Relaxed surfaces of Gd2Ti2O7 (Fd-3m)

Miller indices refer to the conventional cell with roughly a = 10.2 Å. A slab's termination, or an adsorbate's site, needn't be the most stable one. Unless it was free, the lattice is the bulk crystal's, which may come from another functional.

A (110) slab with H added as an adsorbate (12 Gd, 1 H, 42 O and 12 Ti atoms, net moment 1 μB), relaxed in r2SCAN+U with the first 16 atoms held:
67
Lattice="7.2027 0 0 0 10.1862 0 0 0 26.8625" pbc="T T F"
O 0.266 1.328 6.558
O 3.329 1.329 6.558
Ti 1.797 2.319 6.936
Gd 5.396 2.804 6.859
O 0.364 3.842 7.154
O 3.229 3.843 7.152
O 5.397 4.507 8.406
Gd 0.005 0.042 8.539
Gd 3.589 0.042 8.541
O 5.397 1.482 8.535
O 5.398 8.69 8.548
O 1.797 9.002 8.514
O 1.796 5.756 8.615
O 1.797 1.735 8.655
Ti 0.1 4.878 8.68
Ti 3.493 4.878 8.681
O 3.948 6.394 9.891
O 6.845 6.392 9.891
O 0.288 3.746 10.081
O 3.307 3.745 10.08
Gd 1.796 7.552 10.134
Ti 5.398 7.681 10.12
Ti 1.796 2.382 10.513
Gd 5.399 2.437 10.492
O 0.33 1.229 10.727
O 3.261 1.228 10.731
O 3.93 8.858 10.755
O 6.869 8.856 10.754
O 5.398 6.788 12.142
O 5.398 0.775 12.182
O 1.798 3.322 12.174
O 5.398 3.869 12.17
Gd 3.66 5.286 12.198
Gd 7.136 5.285 12.195
O 1.796 6.477 12.162
O 1.797 9.469 12.217
Ti 3.604 9.998 12.212
Ti 7.193 9.996 12.21
O 0.334 1.287 13.633
O 3.258 1.286 13.632
Ti 1.796 2.446 13.842
Gd 5.398 2.417 13.821
O 3.903 8.975 13.762
O 6.894 8.975 13.761
Ti 5.398 7.637 13.986
Gd 1.796 7.624 14.219
O 0.272 3.781 14.283
O 3.325 3.78 14.284
O 3.86 6.384 14.349
O 6.931 6.382 14.349
O 1.797 1.796 15.714
Ti 0.103 4.952 15.663
Ti 3.489 4.954 15.661
Gd 0.051 0.151 15.827
Gd 3.543 0.151 15.828
O 5.399 1.558 15.827
O 1.795 5.822 15.793
O 1.797 9.054 15.893
O 5.397 4.713 16.038
O 5.398 8.77 16.096
H 5.398 8.16 16.84
O 0.36 3.901 17.2
O 3.231 3.906 17.202
Ti 1.796 2.408 17.442
Gd 5.391 2.905 17.495
O 0.278 1.403 17.823
O 3.323 1.409 17.821

A (110) slab with H added as an adsorbate (12 Gd, 1 H, 42 O and 12 Ti atoms, net moment 1 μB), relaxed in r2SCAN+U with the first 16 atoms held:
67
Lattice="7.2027 0 0 0 10.1862 0 0 0 26.8625" pbc="T T F"
O 0.266 1.328 6.558
O 3.329 1.329 6.558
Ti 1.797 2.319 6.936
Gd 5.396 2.804 6.859
O 0.364 3.842 7.154
O 3.229 3.843 7.152
O 5.397 4.507 8.406
Gd 0.005 0.042 8.539
Gd 3.589 0.042 8.541
O 5.397 1.482 8.535
O 5.398 8.69 8.548
O 1.797 9.002 8.514
O 1.796 5.756 8.615
O 1.797 1.735 8.655
Ti 0.1 4.878 8.68
Ti 3.493 4.878 8.681
O 3.946 6.383 9.917
O 6.842 6.386 9.907
O 0.296 3.764 10.1
O 3.303 3.763 10.096
Gd 1.79 7.562 10.13
Ti 5.399 7.694 10.127
Ti 1.802 2.398 10.54
Gd 5.401 2.414 10.509
O 0.311 1.227 10.709
O 3.279 1.228 10.714
O 3.922 8.861 10.716
O 6.877 8.858 10.714
Gd 3.691 5.311 12.127
O 5.393 0.763 12.183
O 1.82 3.226 12.191
O 5.392 3.87 12.175
Gd 7.103 5.308 12.166
O 1.797 6.459 12.18
O 5.402 6.811 12.178
O 1.796 9.506 12.172
Ti 3.612 10.003 12.177
Ti 7.199 10.015 12.158
O 0.303 1.221 13.627
O 3.917 8.835 13.62
O 6.892 8.856 13.648
O 3.287 1.208 13.682
Ti 1.8 2.339 13.919
Gd 5.387 2.469 13.887
O 0.31 3.752 14.243
Gd 1.817 7.541 14.231
Ti 5.401 7.699 14.213
O 3.277 3.732 14.301
O 3.957 6.372 14.457
O 6.842 6.372 14.458
Ti 0.091 4.857 15.644
Ti 3.505 4.906 15.649
Gd 0.002 0.006 15.685
O 1.735 1.709 15.729
O 1.793 5.733 15.738
Gd 3.574 0.078 15.847
O 5.439 1.458 15.81
O 5.408 4.405 15.829
O 5.387 8.676 15.796
O 1.805 8.982 15.857
O 0.347 3.822 17.214
O 3.331 4.013 17.313
Ti 1.938 2.565 17.465
Gd 5.344 2.803 17.487
O 3.462 1.418 17.766
O 0.121 1.209 17.909
H 0.244 0.65 18.681

A (110) slab with H added as an adsorbate (12 Gd, 1 H, 42 O and 12 Ti atoms, net moment 1 μB), relaxed in r2SCAN+U with the first 16 atoms held:
67
Lattice="7.2027 0 0 0 10.1862 0 0 0 26.8625" pbc="T T F"
O 0.266 1.328 6.558
O 3.329 1.329 6.558
Ti 1.797 2.319 6.936
Gd 5.396 2.804 6.859
O 0.364 3.842 7.154
O 3.229 3.843 7.152
O 5.397 4.507 8.406
Gd 0.005 0.042 8.539
Gd 3.589 0.042 8.541
O 5.397 1.482 8.535
O 5.398 8.69 8.548
O 1.797 9.002 8.514
O 1.796 5.756 8.615
O 1.797 1.735 8.655
Ti 0.1 4.878 8.68
Ti 3.493 4.878 8.681
O 3.947 6.377 9.927
O 6.841 6.386 9.891
O 0.261 3.774 10.125
O 3.339 3.76 10.099
Gd 1.779 7.572 10.127
Ti 5.412 7.703 10.12
Gd 5.392 2.388 10.531
Ti 1.804 2.42 10.57
O 0.277 1.228 10.719
O 3.313 1.212 10.7
O 3.912 8.84 10.707
O 6.871 8.858 10.717
Gd 3.676 5.288 12.047
Gd 7.136 5.221 12.091
Ti 3.596 10.033 12.112
Ti 7.199 10.066 12.142
O 5.388 0.719 12.186
O 1.853 3.449 12.195
O 5.371 3.841 12.22
O 1.779 6.459 12.162
O 5.437 6.811 12.182
O 1.788 9.508 12.166
O 3.307 1.203 13.632
O 3.883 8.817 13.615
O 6.904 8.814 13.621
O 0.237 1.207 13.686
Ti 1.788 2.368 13.796
Gd 5.375 2.486 13.977
Ti 5.434 7.705 14.087
O 0.318 3.752 14.221
Gd 1.736 7.505 14.186
O 3.268 3.671 14.43
O 3.958 6.333 14.357
O 6.834 6.342 14.507
Gd 3.56 10.104 15.549
Ti 0.102 4.845 15.604
Ti 3.594 5.014 15.569
O 1.833 5.676 15.736
O 5.362 8.63 15.73
O 1.749 1.626 15.757
O 5.451 4.232 15.77
O 1.752 8.93 15.825
Gd 7.138 10.153 15.76
O 5.265 1.379 15.909
O 0.442 3.834 17.247
Ti 1.492 2.262 17.443
O 3.814 4.753 17.526
Gd 5.301 2.774 17.564
O 0.067 1.22 17.85
O 3.196 2.037 18.074
H 3.026 4.925 18.051

A (110) slab with H added as an adsorbate (12 Gd, 1 H, 42 O and 12 Ti atoms, net moment 1 μB), relaxed in r2SCAN+U with the first 16 atoms held:
67
Lattice="7.2027 0 0 0 10.1862 0 0 0 26.8625" pbc="T T F"
O 0.266 1.328 6.558
O 3.329 1.329 6.558
Ti 1.797 2.319 6.936
Gd 5.396 2.804 6.859
O 0.364 3.842 7.154
O 3.229 3.843 7.152
O 5.397 4.507 8.406
Gd 0.005 0.042 8.539
Gd 3.589 0.042 8.541
O 5.397 1.482 8.535
O 5.398 8.69 8.548
O 1.797 9.002 8.514
O 1.796 5.756 8.615
O 1.797 1.735 8.655
Ti 0.1 4.878 8.68
Ti 3.493 4.878 8.681
O 3.946 6.367 9.93
O 6.84 6.378 9.892
O 3.303 3.747 10.088
O 0.295 3.768 10.123
Gd 1.781 7.575 10.14
Ti 5.427 7.714 10.127
Ti 1.792 2.384 10.529
Gd 5.389 2.366 10.555
O 0.316 1.234 10.731
O 3.277 1.206 10.699
O 3.909 8.839 10.697
O 6.862 8.866 10.72
Gd 7.094 5.247 12.105
Gd 3.682 5.294 12.067
O 1.786 9.488 12.144
Ti 3.593 9.991 12.134
O 5.388 0.716 12.181
O 1.877 3.208 12.201
O 5.365 3.822 12.23
O 1.764 6.408 12.152
O 5.424 6.796 12.16
Ti 7.194 10.043 12.235
O 3.286 1.161 13.638
O 3.89 8.804 13.608
O 6.882 8.783 13.629
O 0.283 1.183 13.701
Ti 1.904 2.408 13.93
Gd 5.407 2.506 14.031
Ti 5.387 7.604 14.12
O 0.386 3.727 14.243
Gd 1.728 7.43 14.22
O 3.896 6.307 14.299
O 6.804 6.268 14.439
O 3.248 3.612 14.488
Ti 0.152 4.821 15.645
Gd 3.572 10.051 15.554
Ti 3.636 5.039 15.738
O 5.351 8.541 15.739
Gd 7.146 10.104 15.743
O 1.773 1.57 15.779
O 5.507 4.142 15.809
O 1.758 5.756 15.823
O 1.759 8.897 15.822
O 5.283 1.312 15.909
O 0.501 3.767 17.27
Ti 1.516 2.2 17.48
Gd 5.345 2.715 17.586
O 3.941 4.726 17.685
O 0.088 1.154 17.867
O 3.227 1.979 18.087
H 3.185 4.856 18.265

A (110) slab with H added as an adsorbate (12 Gd, 1 H, 42 O and 12 Ti atoms, net moment 1 μB), relaxed in r2SCAN+U with the first 16 atoms held:
67
Lattice="7.2027 0 0 0 10.1862 0 0 0 26.8625" pbc="T T F"
O 0.266 1.328 6.558
O 3.329 1.329 6.558
Ti 1.797 2.319 6.936
Gd 5.396 2.804 6.859
O 0.364 3.842 7.154
O 3.229 3.843 7.152
O 5.397 4.507 8.406
Gd 0.005 0.042 8.539
Gd 3.589 0.042 8.541
O 5.397 1.482 8.535
O 5.398 8.69 8.548
O 1.797 9.002 8.514
O 1.796 5.756 8.615
O 1.797 1.735 8.655
Ti 0.1 4.878 8.68
Ti 3.493 4.878 8.681
O 3.947 6.392 9.915
O 6.842 6.397 9.885
O 3.362 3.794 10.128
Gd 1.774 7.57 10.116
Ti 5.412 7.704 10.124
O 0.237 3.806 10.157
Gd 5.39 2.395 10.542
Ti 1.8 2.474 10.51
O 0.237 1.221 10.698
O 3.351 1.204 10.678
O 3.91 8.842 10.719
O 6.876 8.862 10.723
Gd 3.685 5.325 12.041
Gd 7.127 5.247 12.111
Ti 3.587 10.075 12.076
Ti 7.202 10.105 12.104
O 5.387 0.751 12.243
O 5.364 3.862 12.243
O 1.777 6.47 12.159
O 5.437 6.836 12.171
O 1.787 9.531 12.182
O 1.864 3.426 12.267
O 3.263 1.251 13.628
O 3.886 8.853 13.625
O 6.894 8.858 13.637
O 0.287 1.265 13.678
Ti 1.795 2.418 13.832
Gd 5.377 2.527 13.999
Ti 5.428 7.757 14.091
Gd 1.731 7.552 14.168
O 0.324 3.782 14.27
O 3.958 6.355 14.353
O 3.246 3.678 14.526
O 6.836 6.374 14.496
Gd 3.558 10.129 15.546
Ti 0.098 4.904 15.629
Ti 3.589 5.07 15.602
O 5.358 8.658 15.745
O 1.742 1.661 15.783
O 5.448 4.282 15.787
O 1.828 5.735 15.759
O 1.75 8.964 15.827
Gd 7.138 10.183 15.767
O 5.263 1.41 15.918
O 0.437 3.879 17.272
Ti 1.481 2.308 17.467
Gd 5.292 2.818 17.576
O 3.832 4.824 17.556
O 0.06 1.26 17.867
O 3.19 2.099 18.098
H 3.043 4.977 18.087

A (110) slab with H added as an adsorbate (12 Gd, 1 H, 42 O and 12 Ti atoms, net moment 1 μB), relaxed in r2SCAN+U with the first 16 atoms held:
67
Lattice="7.2027 0 0 0 10.1862 0 0 0 26.8625" pbc="T T F"
O 0.266 1.328 6.558
O 3.329 1.329 6.558
Ti 1.797 2.319 6.936
Gd 5.396 2.804 6.859
O 0.364 3.842 7.154
O 3.229 3.843 7.152
O 5.397 4.507 8.406
Gd 0.005 0.042 8.539
Gd 3.589 0.042 8.541
O 5.397 1.482 8.535
O 5.398 8.69 8.548
O 1.797 9.002 8.514
O 1.796 5.756 8.615
O 1.797 1.735 8.655
Ti 0.1 4.878 8.68
Ti 3.493 4.878 8.681
O 3.949 6.378 9.926
O 6.844 6.377 9.927
O 0.266 3.741 10.075
O 3.33 3.739 10.074
Gd 1.797 7.557 10.12
Ti 5.398 7.708 10.136
Gd 5.401 2.423 10.478
Ti 1.798 2.412 10.568
O 0.332 1.23 10.743
O 3.262 1.23 10.745
O 3.923 8.861 10.723
O 6.877 8.86 10.723
O 5.4 0.721 12.132
O 1.8 3.438 12.131
O 5.399 3.852 12.156
Gd 3.68 5.259 12.151
Gd 7.115 5.263 12.152
O 1.798 6.455 12.171
O 5.398 6.832 12.215
O 1.798 9.443 12.206
Ti 0.002 10.019 12.19
Ti 3.596 10.02 12.192
O 0.234 1.19 13.667
O 3.366 1.189 13.669
O 3.87 8.833 13.67
O 6.934 8.832 13.671
Ti 1.8 2.414 13.834
Gd 5.402 2.372 13.799
Gd 1.797 7.553 14.081
O 0.223 3.755 14.245
O 3.379 3.755 14.246
Ti 5.398 7.631 14.165
O 3.939 6.373 14.43
O 6.858 6.368 14.425
O 1.802 1.53 15.688
Ti 0.096 4.858 15.663
Ti 3.499 4.862 15.662
Gd 3.653 0.04 15.762
Gd 7.157 0.039 15.762
O 5.406 1.456 15.816
O 1.797 5.778 15.752
O 5.403 8.69 15.781
O 5.4 4.606 16.069
O 1.805 8.783 16.122
H 1.82 8.052 16.754
O 0.389 3.753 17.143
O 3.21 3.759 17.147
Ti 1.8 2.222 17.367
Gd 5.394 2.79 17.491
O 0.255 1.257 17.778
O 3.356 1.267 17.775

A (110) slab with H added as an adsorbate (12 Gd, 1 H, 42 O and 12 Ti atoms, net moment 1 μB), relaxed in r2SCAN+U with the first 16 atoms held:
67
Lattice="7.2027 0 0 0 10.1862 0 0 0 26.8625" pbc="T T F"
O 0.266 1.328 6.558
O 3.329 1.329 6.558
Ti 1.797 2.319 6.936
Gd 5.396 2.804 6.859
O 0.364 3.842 7.154
O 3.229 3.843 7.152
O 5.397 4.507 8.406
Gd 0.005 0.042 8.539
Gd 3.589 0.042 8.541
O 5.397 1.482 8.535
O 5.398 8.69 8.548
O 1.797 9.002 8.514
O 1.796 5.756 8.615
O 1.797 1.735 8.655
Ti 0.1 4.878 8.68
Ti 3.493 4.878 8.681
O 3.949 6.372 9.931
O 6.843 6.374 9.919
O 0.271 3.746 10.085
O 3.325 3.745 10.082
Gd 1.787 7.574 10.146
Ti 5.402 7.71 10.131
Gd 5.397 2.411 10.494
Ti 1.804 2.404 10.565
O 0.322 1.231 10.736
O 3.27 1.233 10.74
O 3.925 8.855 10.714
O 6.876 8.856 10.711
O 5.396 0.717 12.141
O 1.803 3.42 12.145
Gd 7.126 5.246 12.126
Gd 3.684 5.275 12.082
O 5.392 3.835 12.181
O 1.794 6.451 12.185
O 5.417 6.797 12.209
O 1.797 9.471 12.158
Ti 0.015 10.025 12.172
Ti 3.599 10.003 12.196
O 3.901 8.783 13.623
O 6.914 8.792 13.639
O 0.244 1.157 13.662
O 3.345 1.156 13.691
Gd 5.397 2.347 13.837
Ti 1.791 2.385 13.826
Ti 5.43 7.686 14.15
Gd 1.79 7.492 14.229
O 0.21 3.725 14.262
O 3.379 3.704 14.285
O 3.952 6.321 14.442
O 6.826 6.333 14.519
Ti 3.566 4.906 15.568
O 1.757 1.639 15.728
Ti 0.066 4.827 15.659
Gd 7.201 10.135 15.727
Gd 3.589 0.009 15.771
O 5.434 1.429 15.842
O 1.806 5.649 15.751
O 5.389 8.659 15.768
O 1.812 8.931 15.852
O 5.366 4.438 16.095
O 0.405 3.763 17.227
Ti 1.731 2.222 17.419
O 3.101 3.99 17.429
Gd 5.518 2.64 17.566
H 2.454 4.634 17.749
O 3.374 1.398 17.779
O 0.222 1.251 17.867

A (110) slab with H added as an adsorbate (12 Gd, 1 H, 42 O and 12 Ti atoms, net moment 1 μB), relaxed in r2SCAN+U with the first 16 atoms held:
67
Lattice="7.2027 0 0 0 10.1862 0 0 0 26.8625" pbc="T T F"
O 0.266 1.328 6.558
O 3.329 1.329 6.558
Ti 1.797 2.319 6.936
Gd 5.396 2.804 6.859
O 0.364 3.842 7.154
O 3.229 3.843 7.152
O 5.397 4.507 8.406
Gd 0.005 0.042 8.539
Gd 3.589 0.042 8.541
O 5.397 1.482 8.535
O 5.398 8.69 8.548
O 1.797 9.002 8.514
O 1.796 5.756 8.615
O 1.797 1.735 8.655
Ti 0.1 4.878 8.68
Ti 3.493 4.878 8.681
O 3.948 6.384 9.917
O 6.845 6.385 9.91
O 0.29 3.761 10.094
O 3.306 3.764 10.099
Gd 1.787 7.565 10.134
Ti 5.401 7.697 10.13
Ti 1.805 2.404 10.548
Gd 5.401 2.415 10.504
O 0.316 1.227 10.716
O 3.278 1.232 10.719
O 3.926 8.86 10.72
O 6.881 8.86 10.711
Gd 3.699 5.316 12.11
O 5.401 0.756 12.178
O 1.786 3.261 12.185
O 5.398 3.868 12.171
Gd 7.117 5.288 12.165
O 1.797 6.462 12.189
O 5.417 6.805 12.184
O 1.799 9.497 12.171
Ti 0.004 10.017 12.156
Ti 3.611 10.003 12.186
O 0.302 1.207 13.646
O 3.92 8.84 13.634
O 6.901 8.837 13.634
O 3.288 1.213 13.656
Ti 1.779 2.339 13.916
Gd 5.4 2.437 13.866
Gd 1.783 7.55 14.239
Ti 5.443 7.732 14.212
O 0.284 3.745 14.282
O 3.308 3.752 14.257
O 3.955 6.369 14.439
O 6.823 6.375 14.513
Ti 3.554 4.938 15.56
O 1.791 1.778 15.708
Ti 0.085 4.85 15.698
O 1.806 5.713 15.749
Gd 0.014 0.043 15.821
Gd 3.587 0.079 15.811
O 5.42 1.449 15.788
O 5.403 8.694 15.802
O 5.357 4.385 15.942
O 1.814 8.993 15.855
O 0.351 3.888 17.269
O 3.178 4.112 17.434
Ti 1.767 2.296 17.563
Gd 5.498 2.66 17.558
O 0.109 1.296 17.815
O 3.468 1.435 17.777
H 2.536 4.737 17.797

A (110) slab with H added as an adsorbate (12 Gd, 1 H, 42 O and 12 Ti atoms, net moment 1 μB), relaxed in r2SCAN+U with the first 16 atoms held:
67
Lattice="7.2027 0 0 0 10.1862 0 0 0 26.8625" pbc="T T F"
O 0.266 1.328 6.558
O 3.329 1.329 6.558
Ti 1.797 2.319 6.936
Gd 5.396 2.804 6.859
O 0.364 3.842 7.154
O 3.229 3.843 7.152
O 5.397 4.507 8.406
Gd 0.005 0.042 8.539
Gd 3.589 0.042 8.541
O 5.397 1.482 8.535
O 5.398 8.69 8.548
O 1.797 9.002 8.514
O 1.796 5.756 8.615
O 1.797 1.735 8.655
Ti 0.1 4.878 8.68
Ti 3.493 4.878 8.681
O 6.843 6.352 9.931
O 3.962 6.36 9.954
O 3.296 3.736 10.09
O 0.29 3.752 10.096
Ti 5.446 7.723 10.097
Gd 1.784 7.578 10.172
Ti 1.774 2.351 10.513
Gd 5.375 2.411 10.504
O 0.285 1.227 10.677
O 3.22 1.188 10.736
O 6.917 8.819 10.678
O 3.967 8.855 10.75
Gd 3.653 5.238 12.141
O 5.351 0.842 12.198
O 1.778 3.292 12.191
O 5.4 3.863 12.179
Gd 7.19 5.179 12.162
O 1.801 6.416 12.192
O 5.436 6.829 12.194
Ti 3.592 9.962 12.226
Ti 7.177 10.046 12.218
O 1.846 9.327 12.287
O 3.224 1.229 13.673
O 0.296 1.255 13.718
O 4.042 8.923 13.758
Ti 1.779 2.392 13.869
Gd 5.369 2.409 13.853
Ti 5.454 7.566 13.879
O 6.851 8.881 13.866
Gd 1.788 7.645 14.197
O 0.275 3.768 14.288
O 3.318 3.769 14.28
O 3.967 6.397 14.402
O 6.863 6.359 14.391
O 1.801 1.79 15.748
Ti 0.109 4.914 15.682
Ti 3.499 4.931 15.663
O 1.802 5.8 15.738
Gd 0.033 0.112 15.867
Gd 3.56 0.129 15.893
O 5.395 1.542 15.855
O 1.814 9.04 15.892
O 5.405 4.646 16.037
O 5.387 8.828 16.288
H 5.376 8.222 17.033
O 0.375 3.901 17.224
O 3.23 3.905 17.209
Ti 1.797 2.402 17.467
Gd 5.393 2.881 17.52
O 0.277 1.41 17.86
O 3.33 1.409 17.858

A (110) slab with H added as an adsorbate (12 Gd, 1 H, 42 O and 12 Ti atoms, net moment 1 μB), relaxed in r2SCAN+U with the first 16 atoms held:
67
Lattice="7.2027 0 0 0 10.1862 0 0 0 26.8625" pbc="T T F"
O 0.266 1.328 6.558
O 3.329 1.329 6.558
Ti 1.797 2.319 6.936
Gd 5.396 2.804 6.859
O 0.364 3.842 7.154
O 3.229 3.843 7.152
O 5.397 4.507 8.406
Gd 0.005 0.042 8.539
Gd 3.589 0.042 8.541
O 5.397 1.482 8.535
O 5.398 8.69 8.548
O 1.797 9.002 8.514
O 1.796 5.756 8.615
O 1.797 1.735 8.655
Ti 0.1 4.878 8.68
Ti 3.493 4.878 8.681
O 3.95 6.393 9.916
O 6.839 6.393 9.91
O 0.253 3.793 10.126
O 3.351 3.795 10.129
Gd 1.789 7.563 10.119
Ti 5.398 7.696 10.116
Gd 5.397 2.439 10.486
Ti 1.806 2.457 10.531
O 0.247 1.225 10.692
O 3.346 1.229 10.702
O 3.921 8.857 10.718
O 6.886 8.854 10.709
Gd 3.676 5.312 12.114
Ti 0.016 10.071 12.079
Ti 3.597 10.054 12.115
O 5.401 0.763 12.218
O 1.809 3.5 12.241
O 5.396 3.885 12.196
Gd 7.123 5.304 12.159
O 1.796 6.504 12.182
O 5.404 6.859 12.207
O 1.798 9.52 12.169
O 0.328 1.27 13.616
O 3.274 1.269 13.642
O 3.911 8.89 13.644
O 6.9 8.891 13.644
Gd 5.391 2.424 13.827
Ti 1.799 2.451 13.77
Ti 5.419 7.742 14.127
Gd 1.796 7.569 14.205
O 0.231 3.77 14.312
O 3.364 3.774 14.322
O 3.929 6.41 14.445
O 6.848 6.398 14.46
Gd 7.188 0.015 15.614
Ti 3.519 4.98 15.629
Gd 3.604 0.04 15.733
O 1.789 1.784 15.708
Ti 0.075 4.905 15.691
O 1.786 5.754 15.787
O 5.405 8.744 15.772
O 1.794 9.033 15.841
O 5.431 1.529 15.854
O 5.382 4.667 16.112
O 0.341 3.743 17.203
O 3.212 3.868 17.237
Ti 1.94 2.455 17.352
Gd 5.329 2.859 17.506
O 3.346 1.363 17.828
O 0.29 1.262 17.991
H 0.502 0.582 18.638

A (110) slab with H added as an adsorbate (12 Gd, 1 H, 42 O and 12 Ti atoms, net moment 1 μB), relaxed in r2SCAN+U with the first 16 atoms held:
67
Lattice="7.2027 0 0 0 10.1862 0 0 0 26.8625" pbc="T T F"
O 0.266 1.328 6.558
O 3.329 1.329 6.558
Ti 1.797 2.319 6.936
Gd 5.396 2.804 6.859
O 0.364 3.842 7.154
O 3.229 3.843 7.152
O 5.397 4.507 8.406
Gd 0.005 0.042 8.539
Gd 3.589 0.042 8.541
O 5.397 1.482 8.535
O 5.398 8.69 8.548
O 1.797 9.002 8.514
O 1.796 5.756 8.615
O 1.797 1.735 8.655
Ti 0.1 4.878 8.68
Ti 3.493 4.878 8.681
O 3.95 6.373 9.929
O 6.841 6.373 9.927
O 0.274 3.744 10.081
O 3.324 3.746 10.083
Gd 1.791 7.567 10.144
Ti 5.398 7.707 10.126
Gd 5.4 2.417 10.489
Ti 1.804 2.407 10.563
O 0.325 1.232 10.734
O 3.268 1.236 10.742
O 3.927 8.857 10.715
O 6.878 8.854 10.707
O 5.399 0.721 12.139
O 1.803 3.415 12.149
Gd 3.676 5.259 12.111
Gd 7.122 5.253 12.149
O 5.397 3.833 12.176
O 1.797 6.449 12.183
O 5.403 6.802 12.218
O 1.799 9.471 12.158
Ti 0.016 10.017 12.164
Ti 3.599 10.001 12.198
O 3.905 8.799 13.632
O 6.908 8.801 13.633
O 0.257 1.158 13.66
O 3.345 1.158 13.695
Gd 5.399 2.338 13.822
Ti 1.805 2.408 13.843
Ti 5.42 7.632 14.14
Gd 1.795 7.476 14.23
O 0.193 3.714 14.267
O 3.409 3.727 14.262
O 3.933 6.343 14.454
O 6.848 6.326 14.465
Ti 3.527 4.884 15.617
Gd 7.188 10.12 15.632
Ti 0.074 4.809 15.681
Gd 3.606 10.146 15.745
O 1.789 1.629 15.751
O 1.789 5.655 15.766
O 5.405 8.654 15.762
O 5.432 1.453 15.867
O 1.796 8.936 15.851
O 5.385 4.599 16.125
O 0.349 3.648 17.178
O 3.209 3.768 17.203
Ti 1.941 2.349 17.369
Gd 5.33 2.776 17.514
O 3.361 1.29 17.867
O 0.279 1.194 18.031
H 0.473 0.516 18.685

A (110) slab with H added as an adsorbate (12 Gd, 1 H, 42 O and 12 Ti atoms, net moment 1 μB), relaxed in r2SCAN+U with the first 16 atoms held:
67
Lattice="7.2027 0 0 0 10.1862 0 0 0 26.8625" pbc="T T F"
O 0.266 1.328 6.558
O 3.329 1.329 6.558
Ti 1.797 2.319 6.936
Gd 5.396 2.804 6.859
O 0.364 3.842 7.154
O 3.229 3.843 7.152
O 5.397 4.507 8.406
Gd 0.005 0.042 8.539
Gd 3.589 0.042 8.541
O 5.397 1.482 8.535
O 5.398 8.69 8.548
O 1.797 9.002 8.514
O 1.796 5.756 8.615
O 1.797 1.735 8.655
Ti 0.1 4.878 8.68
Ti 3.493 4.878 8.681
O 3.954 6.369 9.928
O 6.838 6.368 9.928
O 0.27 3.732 10.076
O 3.326 3.732 10.076
Ti 5.397 7.717 10.101
Gd 1.795 7.563 10.157
Gd 5.401 2.398 10.491
Ti 1.796 2.378 10.555
O 0.331 1.213 10.742
O 3.261 1.213 10.743
O 3.93 8.843 10.738
O 6.868 8.842 10.739
O 5.399 0.72 12.137
O 1.798 3.451 12.129
Gd 3.613 5.161 12.131
Gd 7.182 5.166 12.142
O 5.399 3.835 12.156
O 1.798 6.437 12.178
O 5.397 6.784 12.207
O 1.796 9.415 12.243
Ti 3.595 10.003 12.236
Ti 7.201 10.001 12.235
O 0.261 1.18 13.661
O 3.333 1.179 13.661
O 3.989 8.848 13.69
O 6.808 8.851 13.694
Gd 5.398 2.342 13.812
Ti 1.797 2.426 13.838
Ti 5.4 7.496 13.9
O 0.2 3.74 14.239
O 3.397 3.74 14.241
Gd 1.802 7.541 14.216
O 3.945 6.363 14.43
O 6.857 6.356 14.416
O 1.799 1.661 15.72
Ti 0.089 4.847 15.67
Ti 3.507 4.848 15.67
O 1.797 5.713 15.721
Gd 0.041 0.077 15.808
Gd 3.557 0.073 15.812
O 5.4 1.486 15.826
O 1.798 8.974 15.845
O 5.4 4.643 16.098
O 5.403 8.692 16.085
H 5.407 8.08 16.826
O 0.379 3.793 17.173
O 3.218 3.796 17.177
Ti 1.799 2.286 17.421
Gd 5.397 2.786 17.509
O 0.258 1.308 17.819
O 3.343 1.309 17.818

A (110) slab (12 Gd, 42 O and 12 Ti atoms), relaxed in r2SCAN+U with the first 16 atoms held:
66
Lattice="7.2027 0 0 0 10.1862 0 0 0 26.8625" pbc="T T F"
O 0.266 1.328 6.558
O 3.329 1.329 6.558
Ti 1.797 2.319 6.936
Gd 5.396 2.804 6.859
O 0.364 3.842 7.154
O 3.229 3.843 7.152
O 5.397 4.507 8.406
Gd 0.005 0.042 8.539
Gd 3.589 0.042 8.541
O 5.397 1.482 8.535
O 5.398 8.69 8.548
O 1.797 9.002 8.514
O 1.796 5.756 8.615
O 1.797 1.735 8.655
Ti 0.1 4.878 8.68
Ti 3.493 4.878 8.681
O 3.95 6.385 9.913
O 6.843 6.384 9.913
O 0.293 3.757 10.089
O 3.302 3.756 10.088
Gd 1.797 7.558 10.131
Ti 5.398 7.693 10.131
Ti 1.797 2.386 10.513
Gd 5.4 2.433 10.498
O 0.318 1.232 10.71
O 3.273 1.231 10.713
O 3.921 8.864 10.718
O 6.878 8.863 10.717
O 5.399 0.773 12.179
O 1.799 3.257 12.179
O 5.398 3.872 12.179
Gd 3.695 5.321 12.18
Gd 7.098 5.324 12.179
O 1.796 6.462 12.18
O 5.398 6.824 12.181
O 1.797 9.499 12.18
Ti 3.604 10.003 12.18
Ti 7.194 10.001 12.18
O 0.317 1.233 13.648
O 3.273 1.232 13.645
O 3.921 8.866 13.642
O 6.878 8.865 13.643
Ti 1.796 2.386 13.846
Gd 5.399 2.431 13.859
Gd 1.797 7.557 14.228
Ti 5.397 7.693 14.228
O 0.293 3.758 14.269
O 3.302 3.757 14.27
O 3.95 6.387 14.448
O 6.844 6.385 14.447
O 1.797 1.734 15.703
Ti 0.1 4.878 15.679
Ti 3.493 4.877 15.679
O 1.796 5.754 15.745
Gd 0.005 0.041 15.818
Gd 3.589 0.042 15.821
O 5.398 1.482 15.824
O 5.398 8.693 15.811
O 1.797 9 15.845
O 5.398 4.509 15.955
O 0.365 3.84 17.204
O 3.23 3.843 17.208
Ti 1.796 2.318 17.424
Gd 5.396 2.804 17.5
O 0.266 1.328 17.802
O 3.329 1.329 17.8
